Relaxed point defects in Fe3GaSi2 (P6/mmm)

Each is one defect in a periodic cell, named by the atoms that it adds and removes. Nearby atoms may have rearranged, and its site needn't be the most stable one. Unless it was free, the lattice is the bulk crystal's, which may come from another functional.

One Fe vacancy (Fe47Ga16Si32, net moment 2.3 μB), relaxed in r2SCAN:
95
Lattice="4.9138 8.511 0 -9.8277 0 0 0 0 15.4963" pbc="T T T"
Ga -9.699 0 0
Ga -5.043 0 0
Fe -2.457 0 0
Fe -8.585 2.138 0
Fe -6.156 2.138 0
Fe -3.703 2.104 0
Fe -1.211 2.104 0
Ga -2.457 4.235 0
Fe -4.914 4.256 0
Fe 0 4.256 0
Ga 2.457 4.276 0
Fe -6.125 6.407 0
Fe -3.671 6.373 0
Fe -1.242 6.373 0
Fe 1.211 6.407 0
Si -7.371 1.4 1.884
Si -2.457 1.408 1.931
Si -4.921 2.805 1.928
Si 0.007 2.805 1.928
Si -4.907 5.706 1.928
Si -0.007 5.706 1.928
Si -2.457 7.111 1.884
Si 2.457 7.103 1.931
Fe -7.371 0 3.815
Ga -9.826 0 3.865
Ga -4.915 0 3.865
Fe -2.457 0 3.88
Fe -8.595 2.132 3.869
Fe -6.147 2.132 3.869
Fe -3.687 2.125 3.872
Fe -1.227 2.125 3.872
Fe -4.914 4.256 3.861
Ga -2.457 4.25 3.853
Fe 0 4.256 3.861
Ga 2.457 4.261 3.853
Fe -3.681 6.379 3.869
Fe -1.233 6.379 3.869
Fe 1.227 6.386 3.872
Fe 3.687 6.386 3.872
Si -7.371 1.396 5.797
Si -2.457 1.426 5.811
Si -4.913 2.839 5.807
Si -0.001 2.839 5.807
Si -4.915 5.672 5.807
Si 0.001 5.672 5.807
Si -2.457 7.115 5.797
Si 2.457 7.085 5.811
Fe -7.371 0 7.748
Ga -4.912 0 7.748
Fe -2.457 0 7.748
Ga -0.002 0 7.748
Fe -8.599 2.124 7.748
Fe -6.142 2.124 7.748
Fe -3.685 2.128 7.748
Fe -1.228 2.128 7.748
Fe -4.914 4.256 7.748
Ga -2.457 4.257 7.748
Fe 0 4.256 7.748
Ga 2.457 4.254 7.748
Fe -3.685 6.387 7.748
Fe -1.228 6.387 7.748
Fe 1.228 6.383 7.748
Fe 3.685 6.383 7.748
Si -7.371 1.396 9.699
Si -2.457 1.426 9.685
Si -4.913 2.839 9.689
Si -0.001 2.839 9.689
Si -4.915 5.672 9.689
Si 0.001 5.672 9.689
Si -2.457 7.115 9.699
Si 2.457 7.085 9.685
Ga -9.826 0 11.631
Ga -4.915 0 11.631
Fe -2.457 0 11.616
Fe -8.595 2.132 11.627
Fe -6.147 2.132 11.627
Fe -3.687 2.125 11.625
Fe -1.227 2.125 11.625
Fe -4.914 4.256 11.636
Ga -2.457 4.25 11.644
Fe 0 4.256 11.636
Ga 2.457 4.261 11.644
Fe -3.681 6.379 11.627
Fe -1.233 6.379 11.627
Fe 1.227 6.386 11.625
Fe 3.687 6.386 11.625
Fe -7.371 0 11.681
Si -7.371 1.4 13.612
Si -2.457 1.408 13.565
Si -4.921 2.805 13.569
Si 0.007 2.805 13.569
Si -4.907 5.706 13.569
Si -0.007 5.706 13.569
Si -2.457 7.111 13.612
Si 2.457 7.103 13.565

One Ga vacancy (Fe48Ga15Si32, net moment 1.2 μB), relaxed in r2SCAN:
95
Lattice="4.9138 8.511 0 -9.8277 0 0 0 0 15.4963" pbc="T T T"
Fe -7.403 0 0
Ga -4.914 0 0
Fe -2.425 0 0
Fe -6.139 2.13 0
Fe -3.689 2.13 0
Fe -1.212 2.1 0
Fe 1.212 2.1 0
Fe -4.914 4.252 0
Ga -2.457 4.256 0
Fe 0 4.259 0
Ga 2.457 4.256 0
Fe -3.701 6.411 0
Fe -1.225 6.381 0
Fe 1.225 6.381 0
Fe 3.701 6.411 0
Si -7.423 1.388 1.933
Si -2.405 1.388 1.933
Si -4.914 2.837 1.926
Si 0 2.776 1.933
Si -4.914 5.735 1.933
Si 0 5.674 1.926
Si -2.509 7.123 1.933
Si 2.509 7.123 1.933
Fe -7.37 0 3.889
Ga -4.914 0 3.85
Fe -2.458 0 3.889
Ga 0 0 3.852
Fe -6.144 2.127 3.863
Fe -3.684 2.127 3.863
Fe -1.229 2.128 3.889
Fe 1.229 2.128 3.889
Fe -4.914 4.257 3.863
Ga -2.457 4.256 3.85
Fe 0 4.254 3.863
Ga 2.457 4.256 3.85
Fe -3.685 6.383 3.889
Fe -1.23 6.384 3.863
Fe 1.23 6.384 3.863
Fe 3.685 6.383 3.889
Si -7.363 1.423 5.813
Si -2.465 1.423 5.813
Si -4.914 2.837 5.804
Si 0 2.846 5.813
Si -4.914 5.665 5.813
Si 0 5.674 5.804
Si -2.449 7.088 5.813
Si 2.449 7.088 5.813
Fe -7.37 0 7.748
Ga -4.914 0 7.748
Fe -2.458 0 7.748
Ga 0 0 7.748
Fe -6.141 2.129 7.748
Fe -3.687 2.129 7.748
Fe -1.229 2.128 7.748
Fe 1.229 2.128 7.748
Fe -4.914 4.254 7.748
Ga -2.457 4.256 7.748
Fe 0 4.257 7.748
Ga 2.457 4.256 7.748
Fe -3.685 6.383 7.748
Fe -1.227 6.382 7.748
Fe 1.227 6.382 7.748
Fe 3.685 6.383 7.748
Si -7.363 1.423 9.684
Si -2.465 1.423 9.684
Si -4.914 2.837 9.692
Si 0 2.846 9.684
Si -4.914 5.665 9.684
Si 0 5.674 9.692
Si -2.449 7.088 9.684
Si 2.449 7.088 9.684
Fe -7.37 0 11.607
Ga -4.914 0 11.646
Fe -2.458 0 11.607
Ga 0 0 11.644
Fe -6.144 2.127 11.634
Fe -3.684 2.127 11.634
Fe -1.229 2.128 11.607
Fe 1.229 2.128 11.607
Fe -4.914 4.257 11.634
Ga -2.457 4.256 11.646
Fe 0 4.254 11.634
Ga 2.457 4.256 11.646
Fe -3.685 6.383 11.607
Fe -1.23 6.384 11.634
Fe 1.23 6.384 11.634
Fe 3.685 6.383 11.607
Si -7.423 1.388 13.563
Si -2.405 1.388 13.563
Si -4.914 2.837 13.57
Si 0 2.776 13.563
Si -4.914 5.735 13.563
Si 0 5.674 13.57
Si -2.509 7.123 13.563
Si 2.509 7.123 13.563

One Si vacancy (Fe48Ga16Si31), relaxed in r2SCAN:
95
Lattice="4.9138 8.511 0 -9.8277 0 0 0 0 15.4963" pbc="T T T"
Fe -4.914 4.253 0.011
Fe -3.683 6.384 0.011
Fe 3.683 6.384 0.011
Ga 0 0.002 0.074
Fe -8.595 2.125 0.056
Fe -1.233 2.125 0.056
Ga -2.456 4.255 0.074
Fe 0 4.26 0.056
Ga 2.456 4.255 0.074
Si -7.307 1.382 1.937
Si -2.52 1.382 1.937
Si -4.914 2.816 1.937
Si -4.914 5.674 1.937
Si 0 5.747 1.937
Si -2.438 7.103 1.937
Si 2.438 7.103 1.937
Ga 0 0.002 3.8
Fe -8.595 2.125 3.817
Fe -1.233 2.125 3.817
Ga -2.456 4.255 3.8
Fe 0 4.261 3.817
Ga 2.456 4.255 3.8
Fe -7.374 0.003 3.881
Ga -4.914 0 3.895
Fe -2.454 0.003 3.881
Fe -6.146 2.129 3.881
Fe -3.681 2.129 3.881
Fe -4.914 4.253 3.863
Fe -3.683 6.384 3.863
Fe -1.228 6.379 3.881
Fe 1.228 6.379 3.881
Fe 3.683 6.384 3.863
Si -7.371 1.419 5.803
Si -2.457 1.419 5.803
Si 0 2.837 5.759
Si -4.914 2.851 5.805
Si -4.914 5.674 5.797
Si 0 5.674 5.803
Si -2.469 7.086 5.805
Si 2.469 7.086 5.805
Fe -7.372 0.001 7.747
Ga -4.914 0 7.744
Fe -2.456 0.001 7.747
Fe -6.144 2.128 7.747
Fe -3.684 2.128 7.747
Fe -1.229 2.128 7.729
Fe 1.229 2.128 7.729
Ga -7.369 4.257 7.733
Fe -4.914 4.258 7.746
Ga -2.459 4.257 7.733
Fe 0 4.256 7.729
Fe -6.14 6.382 7.746
Fe -3.687 6.382 7.746
Fe -1.228 6.382 7.747
Fe 1.228 6.382 7.747
Ga -4.914 8.508 7.733
Si -7.377 1.422 9.685
Si -2.45 1.422 9.685
Si -4.914 2.841 9.685
Si 0 2.837 9.685
Si -4.914 5.674 9.685
Si 0 5.666 9.685
Si -2.46 7.09 9.685
Si 2.46 7.09 9.685
Fe -7.372 0.001 11.623
Ga -4.914 0 11.626
Fe -2.456 0.001 11.623
Fe -6.144 2.128 11.623
Fe -3.684 2.128 11.623
Fe -1.229 2.128 11.641
Fe 1.229 2.128 11.641
Ga -7.369 4.257 11.637
Fe -4.914 4.258 11.624
Ga -2.459 4.257 11.637
Fe 0 4.256 11.641
Fe -6.14 6.382 11.624
Fe -3.687 6.382 11.624
Fe -1.228 6.382 11.623
Fe 1.228 6.382 11.623
Ga -4.914 8.508 11.637
Si -7.371 1.419 13.567
Si -2.457 1.419 13.567
Si 0 2.837 13.611
Si -4.914 2.851 13.565
Si -4.914 5.674 13.573
Si 0 5.674 13.567
Si -2.469 7.086 13.565
Si 2.469 7.086 13.565
Fe -7.374 0.003 15.489
Ga -4.914 0 15.476
Fe -2.454 0.003 15.489
Fe -6.146 2.129 15.489
Fe -3.681 2.129 15.489
Fe -1.228 6.379 15.489
Fe 1.228 6.379 15.489
